Relaxed crystal structures

ErNbO4 (C2/c), relaxed in r2SCAN:
{"group": "C2/c", "cell": {"a": 7.037, "b": 10.872, "c": 5.067, "beta": 132.05}, "sites": [["Er", "4e", 0, 0.1282, 0.25], ["Nb", "4e", 0, 0.6092, 0.25], ["O", "8f", 0.1633, 0.2884, 0.6624], ["O", "8f", 0.2508, 0.0322, 0.7951]]}
